Relaxed structures: YPd2Al3

One point defect at a time was put into YPd2Al3: Pd-on-Al antisite; Y vacancy; Pd vacancy. The perfect cell has 54 atoms. Its lattice was held, and the atoms relaxed.

A neutral Pd-on-Al antisite in YPd2Al3 (P6/mmm), 54-atom cell, relaxed in r2SCAN:
{"group": "C2/m", "cell": {"a": 12.528, "b": 16.084, "c": 10.193, "beta": 113.48}, "sites": [["Al", "4e", 0.25, 0.25, 0], ["Al", "4h", 0, 0.3319, 0.5], ["Al", "4i", 0.1671, 0.5, 0.1673], ["Al", "8j", 0.0794, 0.0831, 0.3412], ["Al", "8j", 0.0818, 0.4156, 0.3316], ["Al", "8j", 0.0832, 0.2491, 0.3339], ["Al", "8j", 0.1657, 0.1657, 0.168], ["Al", "8j", 0.2483, 0.4157, 0.9987], ["Pd", "2c", 0, 0, 0.5], ["Pd", "4i", 0.0556, 0.5, 0.8884], ["Pd", "4i", 0.114, 0, 0.7918], ["Pd", "4i", 0.2326, 0, 0.554], ["Pd", "8j", 0.0554, 0.1663, 0.8892], ["Pd", "8j", 0.1117, 0.3328, 0.7768], ["Pd", "8j", 0.2221, 0.3334, 0.5559], ["Y", "2a", 0, 0, 0], ["Y", "4g", 0, 0.333, 0], ["Y", "4i", 0.1666, 0.5, 0.667], ["Y", "8j", 0.1675, 0.1647, 0.6674]]}

A neutral Pd-on-Al antisite in YPd2Al3 (P6/mmm), 54-atom cell, relaxed in PBEsol:
{"group": "C2/m", "cell": {"a": 12.466, "b": 16.004, "c": 10.143, "beta": 113.48}, "sites": [["Al", "4e", 0.25, 0.25, 0], ["Al", "4h", 0, 0.3318, 0.5], ["Al", "4i", 0.1674, 0.5, 0.1676], ["Al", "8j", 0.0787, 0.0834, 0.3425], ["Al", "8j", 0.0817, 0.4157, 0.3317], ["Al", "8j", 0.0834, 0.2494, 0.3336], ["Al", "8j", 0.1656, 0.1653, 0.1681], ["Al", "8j", 0.2483, 0.4158, 0.9986], ["Pd", "2c", 0, 0, 0.5], ["Pd", "4i", 0.0555, 0.5, 0.8885], ["Pd", "4i", 0.1138, 0, 0.7915], ["Pd", "4i", 0.2323, 0, 0.5539], ["Pd", "8j", 0.0554, 0.1664, 0.8892], ["Pd", "8j", 0.1118, 0.3328, 0.7768], ["Pd", "8j", 0.2222, 0.3335, 0.5559], ["Y", "2a", 0, 0, 0], ["Y", "4g", 0, 0.3331, 0], ["Y", "4i", 0.1667, 0.5, 0.6668], ["Y", "8j", 0.1674, 0.1645, 0.6672]]}

A neutral Y vacancy in YPd2Al3 (P6/mmm), 54-atom cell, relaxed in r2SCAN:
{"group": "R-3m", "cell": {"a": 16.084, "c": 12.613}, "sites": [["Al", "9d", 0, 0.5, 0.5], ["Al", "18g", 0, 0.1668, 0.5], ["Al", "18h", 0.0016, 0.5008, 0.1677], ["Al", "36i", 0.0003, 0.1699, 0.1636], ["Pd", "18h", 0.1091, 0.2183, 0.6689], ["Pd", "18h", 0.1102, 0.2204, 0.3311], ["Pd", "18h", 0.1109, 0.5554, 0.6669], ["Y", "6c", 0, 0, 0.3393], ["Y", "18f", 0, 0.3344, 0]]}

A neutral Y vacancy in YPd2Al3 (P6/mmm), 54-atom cell, relaxed in PBEsol:
{"group": "R-3m", "cell": {"a": 16.004, "c": 12.551}, "sites": [["Al", "9d", 0, 0.5, 0.5], ["Al", "18g", 0, 0.1668, 0.5], ["Al", "18h", 0.0016, 0.5008, 0.1675], ["Al", "36i", 0.0003, 0.1695, 0.1635], ["Pd", "18h", 0.1092, 0.2183, 0.6687], ["Pd", "18h", 0.1102, 0.5551, 0.667], ["Pd", "18h", 0.1102, 0.2205, 0.3312], ["Y", "6c", 0, 0, 0.3385], ["Y", "18f", 0, 0.3345, 0]]}

A neutral Pd vacancy in YPd2Al3 (P6/mmm), 54-atom cell, relaxed in r2SCAN:
{"group": "R3m", "cell": {"a": 16.084, "c": 12.613}, "sites": [["Al", "9b", 0.0552, 0.1105, 0.2746], ["Al", "9b", 0.0553, 0.1106, 0.9473], ["Al", "9b", 0.0557, 0.1114, 0.6113], ["Al", "18c", 0.0549, 0.4445, 0.2781], ["Al", "18c", 0.0553, 0.4446, 0.6113], ["Al", "18c", 0.0554, 0.4446, 0.944], ["Pd", "3a", 0, 0, 0.4451], ["Pd", "3a", 0, 0, 0.7773], ["Pd", "9b", 0.1096, 0.5548, 0.7778], ["Pd", "9b", 0.1109, 0.2218, 0.7785], ["Pd", "9b", 0.111, 0.2219, 0.4437], ["Pd", "18c", 0.0001, 0.334, 0.1111], ["Y", "9b", 0.2197, 0.1098, 0.1109], ["Y", "9b", 0.2201, 0.1101, 0.443], ["Y", "9b", 0.2215, 0.1108, 0.7793]]}

A neutral Pd vacancy in YPd2Al3 (P6/mmm), 54-atom cell, relaxed in PBEsol:
{"group": "R3m", "cell": {"a": 16.004, "c": 12.551}, "sites": [["Al", "9b", 0.0551, 0.1103, 0.2735], ["Al", "9b", 0.0552, 0.1104, 0.9484], ["Al", "9b", 0.0556, 0.1113, 0.6114], ["Al", "18c", 0.0549, 0.4446, 0.2782], ["Al", "18c", 0.0553, 0.4446, 0.6111], ["Al", "18c", 0.0554, 0.4446, 0.9441], ["Pd", "3a", 0, 0, 0.4446], ["Pd", "3a", 0, 0, 0.7778], ["Pd", "9b", 0.1084, 0.5542, 0.7777], ["Pd", "9b", 0.1108, 0.2215, 0.7786], ["Pd", "9b", 0.1108, 0.2217, 0.4436], ["Pd", "18c", 0.0002, 0.3342, 0.1111], ["Y", "9b", 0.2198, 0.1099, 0.4428], ["Y", "9b", 0.2198, 0.1099, 0.1109], ["Y", "9b", 0.2214, 0.1107, 0.7796]]}
